Relaxed surfaces of FeCo (Pm-3m)

Miller indices refer to the conventional cell with roughly a = 2.8 Å. A slab's termination, or an adsorbate's site, needn't be the most stable one. Unless it was free, the lattice is the bulk crystal's, which may come from another functional.

A (110) slab (5 Co and 5 Fe atoms, net moment 23.5 μB), relaxed in r2SCAN:
10
Lattice="2.838 0 0 0 4.0136 0 0 0 22.1672" pbc="T T F"
Fe 0 0 7.076
Co 1.419 2.007 7.17
Co 1.419 0 9.087
Fe 0 2.007 9.069
Fe 0 0 11.084
Co 1.419 2.007 11.084
Co 1.419 0 13.08
Fe 0 2.007 13.098
Co 1.419 2.007 14.997
Fe 0 0 15.091

A (110) slab with O added as an adsorbate (20 Co, 20 Fe and 1 O atoms, net moment 94.9 μB), relaxed in r2SCAN with the first 24 atoms held:
41
Lattice="5.6761 4.0136 0 -5.6761 4.0136 0 0 0 22.1672" pbc="T T F"
Fe 0 0 5.826
Fe -2.838 4.014 5.826
Fe 0 4.014 5.826
Fe 2.838 4.014 5.826
Co -1.419 2.007 5.92
Co 1.419 2.007 5.92
Co -1.419 6.02 5.92
Co 1.419 6.02 5.92
Fe -2.838 2.007 7.819
Fe 0 2.007 7.819
Fe 2.838 2.007 7.819
Co -4.257 4.014 7.837
Co -1.419 4.014 7.837
Co 1.419 4.014 7.837
Co 4.257 4.014 7.837
Fe 0 6.02 7.819
Fe 0 0 9.834
Co -1.419 2.007 9.834
Co 1.419 2.007 9.834
Fe -2.838 4.014 9.834
Fe 0 4.014 9.834
Fe 2.838 4.014 9.834
Co -1.419 6.02 9.834
Co 1.419 6.02 9.834
Co -4.257 4.014 11.81
Co -1.407 4.014 11.821
Co 1.419 4.014 11.838
Co 4.246 4.014 11.821
Fe -2.851 2.016 11.856
Fe 0.013 1.998 11.856
Fe 2.825 1.998 11.856
Fe 0.013 6.03 11.856
Co -1.419 2.007 13.721
Co -1.419 6.02 13.721
Co 1.419 1.967 13.819
Fe 0.013 4.014 13.818
Fe 2.825 4.014 13.818
Co 1.419 6.06 13.819
Fe -2.726 4.014 13.876
Fe 5.564 4.014 13.876
O -4.257 4.014 14.922

A (110) slab with O added as an adsorbate (20 Co, 20 Fe and 1 O atoms, net moment 94.9 μB), relaxed in r2SCAN with the first 24 atoms held:
41
Lattice="5.6761 4.0136 0 -5.6761 4.0136 0 0 0 22.1672" pbc="T T F"
Fe 0 0 5.826
Fe -2.838 4.014 5.826
Fe 0 4.014 5.826
Fe 2.838 4.014 5.826
Co -1.419 2.007 5.92
Co 1.419 2.007 5.92
Co -1.419 6.02 5.92
Co 1.419 6.02 5.92
Fe -2.838 2.007 7.819
Fe 0 2.007 7.819
Fe 2.838 2.007 7.819
Co -4.257 4.014 7.837
Co -1.419 4.014 7.837
Co 1.419 4.014 7.837
Co 4.257 4.014 7.837
Fe 0 6.02 7.819
Fe 0 0 9.834
Co -1.419 2.007 9.834
Co 1.419 2.007 9.834
Fe -2.838 4.014 9.834
Fe 0 4.014 9.834
Fe 2.838 4.014 9.834
Co -1.419 6.02 9.834
Co 1.419 6.02 9.834
Fe 0.007 1.997 11.848
Co -4.257 4.012 11.819
Co -1.414 4.014 11.824
Co 1.419 4.015 11.833
Co 4.252 4.014 11.824
Fe -2.845 6.011 11.848
Fe 0.01 6.026 11.857
Fe 2.828 6.026 11.857
Co -1.409 2.002 13.722
Co -1.429 6.016 13.722
Co 1.419 2.02 13.788
Fe 0.004 4.009 13.816
Fe 2.834 4.009 13.816
Co 1.419 6.03 13.815
Fe -2.75 4.01 13.89
Fe 5.589 4.01 13.89
O -4.257 3.71 14.944

A (110) slab (20 Co and 20 Fe atoms, net moment 95 μB), relaxed in r2SCAN with the first 24 atoms held:
40
Lattice="5.6761 4.0136 0 -5.6761 4.0136 0 0 0 22.1672" pbc="T T F"
Fe 0 0 5.826
Fe -2.838 4.014 5.826
Fe 0 4.014 5.826
Fe 2.838 4.014 5.826
Co -1.419 2.007 5.92
Co 1.419 2.007 5.92
Co -1.419 6.02 5.92
Co 1.419 6.02 5.92
Fe -2.838 2.007 7.819
Fe 0 2.007 7.819
Fe 2.838 2.007 7.819
Co -4.257 4.014 7.837
Co -1.419 4.014 7.837
Co 1.419 4.014 7.837
Co 4.257 4.014 7.837
Fe 0 6.02 7.819
Fe 0 0 9.834
Co -1.419 2.007 9.834
Co 1.419 2.007 9.834
Fe -2.838 4.014 9.834
Fe 0 4.014 9.834
Fe 2.838 4.014 9.834
Co -1.419 6.02 9.834
Co 1.419 6.02 9.834
Co -4.257 4.013 11.836
Co -1.419 4.013 11.832
Co 1.419 4.013 11.834
Co 4.257 4.013 11.832
Fe 0.001 2.006 11.851
Fe 2.837 2.006 11.851
Fe 0.002 6.02 11.852
Fe 2.836 6.02 11.852
Co -1.418 2.006 13.752
Co 1.419 2.005 13.762
Fe -2.834 4.012 13.845
Fe 0 4.014 13.841
Fe 2.838 4.014 13.841
Fe 5.672 4.012 13.845
Co -1.42 6.02 13.752
Co 1.419 6.023 13.764
